Relaxed structures: ScOBr on ZrNI

In the stack, the two sheets are strained by up to about 3% to share a cell.

The stack (Br26I30N30O26Sc26Zr30), relaxed in r2SCAN+rVV10:
168
Lattice="11.2721 0 0 2.014 16.094 0 0 0 30.4319" pbc="T T F"
I 1.888 1.073 7.004
I 5.646 1.073 7.004
I 9.403 1.073 7.004
I 3.794 4.292 7.003
I 7.551 4.292 7.003
I 11.309 4.292 7.003
I 1.942 7.511 7.003
I 5.699 7.511 7.003
I 9.457 7.511 7.003
I 3.848 10.73 7.003
I 7.605 10.73 7.003
I 11.363 10.73 7.003
I 1.996 13.948 7.003
I 5.754 13.948 7.003
I 9.511 13.948 7.003
Zr 0.001 0.001 9.207
Zr 3.758 0.001 9.207
Zr 7.515 0.001 9.206
Zr 1.907 3.219 9.206
Zr 5.664 3.219 9.206
Zr 9.421 3.22 9.206
Zr 3.811 6.438 9.204
Zr 7.569 6.438 9.205
Zr 11.326 6.438 9.204
Zr 1.959 9.657 9.205
Zr 5.717 9.657 9.205
Zr 9.475 9.657 9.205
Zr 3.866 12.876 9.206
Zr 7.623 12.876 9.206
Zr 11.381 12.876 9.206
N 3.78 2.151 9.609
N 7.537 2.152 9.609
N 11.294 2.151 9.609
N 1.927 5.37 9.608
N 5.685 5.37 9.609
N 9.442 5.37 9.608
N 3.833 8.589 9.609
N 7.59 8.589 9.609
N 11.348 8.589 9.609
N 1.982 11.808 9.609
N 5.739 11.808 9.609
N 9.497 11.808 9.609
N 3.889 15.027 9.61
N 7.646 15.027 9.609
N 11.403 15.027 9.61
N 1.903 3.213 11.344
N 5.659 3.213 11.345
N 9.415 3.214 11.343
N 3.808 6.432 11.343
N 7.565 6.432 11.344
N 11.321 6.433 11.343
N 1.954 9.652 11.345
N 5.713 9.652 11.344
N 9.471 9.651 11.346
N 3.86 12.87 11.346
N 7.618 12.87 11.345
N 11.377 12.869 11.346
N 5.766 16.088 11.345
N 9.524 16.089 11.344
N 13.283 16.088 11.345
Zr 3.775 2.146 11.749
Zr 7.532 2.146 11.748
Zr 11.289 2.146 11.747
Zr 1.923 5.365 11.747
Zr 5.68 5.365 11.748
Zr 9.437 5.365 11.748
Zr 3.828 8.582 11.748
Zr 7.586 8.583 11.749
Zr 11.343 8.583 11.749
Zr 1.978 11.802 11.75
Zr 5.735 11.802 11.749
Zr 9.492 11.802 11.749
Zr 3.883 15.021 11.75
Zr 7.64 15.021 11.749
Zr 11.397 15.021 11.748
I 9.397 1.075 13.938
I 3.797 4.297 13.948
I 11.309 4.289 13.933
I 1.946 7.505 13.944
I 5.705 7.513 13.949
I 1.886 1.077 13.956
I 5.64 1.069 13.953
I 7.55 4.287 13.954
I 9.459 7.508 13.961
I 3.848 10.726 13.956
I 7.608 10.731 13.955
I 11.364 10.729 13.966
I 1.994 13.95 13.963
I 5.749 13.946 13.956
I 9.507 13.951 13.95
Br 9.931 0.786 17.623
Br 6.618 2.031 17.613
Br 3.296 3.257 17.616
Br 11.257 4.506 17.628
Br 7.944 5.747 17.612
Br 4.623 6.975 17.615
Br 1.312 8.223 17.619
Br 9.275 9.457 17.609
Br 5.958 10.692 17.609
Br 2.647 11.931 17.61
Br 10.611 13.166 17.612
Br 7.299 14.408 17.609
Br 3.981 15.639 17.61
Sc 0.312 0.169 19.596
Sc 8.269 1.407 19.596
Sc 4.957 2.645 19.595
Sc 1.643 3.883 19.598
Sc 9.6 5.123 19.597
Sc 6.287 6.361 19.594
Sc 2.973 7.599 19.596
Sc 10.931 8.837 19.595
Sc 7.619 10.075 19.592
Sc 4.305 11.312 19.593
Sc 12.264 12.55 19.594
Sc 8.951 13.788 19.592
Sc 5.638 15.025 19.592
O 4.289 0.789 20.245
O 0.976 2.026 20.246
O 8.934 3.265 20.245
O 5.621 4.503 20.245
O 2.308 5.741 20.246
O 10.266 6.98 20.247
O 6.954 8.217 20.245
O 3.64 9.456 20.246
O 11.599 10.693 20.246
O 8.285 11.932 20.245
O 4.972 13.168 20.245
O 12.93 14.407 20.245
O 9.617 15.644 20.245
O 9.925 0.789 20.809
O 6.611 2.026 20.808
O 3.299 3.265 20.808
O 11.257 4.503 20.81
O 7.942 5.742 20.807
O 4.631 6.98 20.808
O 1.318 8.217 20.809
O 9.275 9.456 20.807
O 5.963 10.693 20.807
O 2.649 11.932 20.807
O 10.608 13.168 20.807
O 7.294 14.407 20.807
O 3.982 15.644 20.808
Sc 5.946 0.169 21.458
Sc 2.634 1.407 21.458
Sc 10.592 2.645 21.458
Sc 7.279 3.884 21.458
Sc 3.965 5.122 21.458
Sc 11.923 6.361 21.459
Sc 8.61 7.599 21.458
Sc 5.296 8.837 21.459
Sc 1.982 10.075 21.458
Sc 9.941 11.313 21.458
Sc 6.628 12.55 21.458
Sc 3.315 13.787 21.458
Sc 11.274 15.025 21.458
Br 4.29 0.788 23.436
Br 0.977 2.026 23.437
Br 8.936 3.265 23.436
Br 5.622 4.503 23.436
Br 2.308 5.741 23.437
Br 10.266 6.979 23.436
Br 6.953 8.218 23.437
Br 3.638 9.455 23.437
Br 11.597 10.694 23.437
Br 8.284 11.931 23.437
Br 4.971 13.169 23.437
Br 12.93 14.406 23.437
Br 9.617 15.644 23.437
